Relaxed surfaces of MgSe (F-43m)

Miller indices refer to the conventional cell with roughly a = 6.0 Å. A slab's termination, or an adsorbate's site, needn't be the most stable one. Unless it was free, the lattice is the bulk crystal's, which may come from another functional.

A (211) slab (26 Mg and 26 Se atoms), relaxed in r2SCAN with the first 20 atoms held:
52
Lattice="8.4104 0 0 0 10.3006 0 0 0 28.8873" pbc="T T F"
Mg 2.103 0 12.016
Mg 6.308 0 12.016
Se 2.103 7.725 12.016
Se 6.308 7.725 12.016
Se 0 4.292 13.23
Se 4.205 4.292 13.23
Mg 0 6.867 13.23
Mg 4.205 6.867 13.23
Se 2.103 0.858 14.444
Se 6.308 0.858 14.444
Mg 2.103 3.434 14.444
Mg 6.308 3.434 14.444
Mg 0 0 15.658
Mg 4.205 0 15.658
Se 0 7.725 15.658
Se 4.205 7.725 15.658
Se 2.103 4.292 16.872
Se 6.308 4.292 16.872
Mg 2.103 6.867 16.872
Mg 6.308 6.867 16.872
Se 2.102 0.522 6.812
Se 6.308 0.522 6.812
Mg 0 9.55 7.387
Mg 4.205 9.55 7.387
Se 0 7.242 8.223
Se 4.205 7.242 8.223
Mg 2.103 1.697 8.945
Mg 6.308 1.697 8.945
Mg 2.102 6.822 9.475
Mg 6.308 6.822 9.475
Se 2.103 4.136 9.578
Se 6.308 4.136 9.578
Se 0 0.89 10.609
Se 4.205 0.89 10.609
Mg 0 3.536 10.844
Mg 4.205 3.536 10.844
Se 0.08 0.835 18.117
Se 4.286 0.835 18.117
Mg 4.198 3.438 18.14
Mg 8.403 3.438 18.14
Se 2.251 7.698 19.321
Se 6.456 7.698 19.321
Mg 2.188 0.003 19.396
Mg 6.393 0.003 19.396
Mg 0.178 6.5 20.092
Mg 4.383 6.5 20.092
Se 3.719 4.203 20.52
Se 7.925 4.203 20.52
Mg 0.124 1.974 21.463
Mg 4.329 1.974 21.463
Se 2.212 0.659 21.827
Se 6.417 0.659 21.827
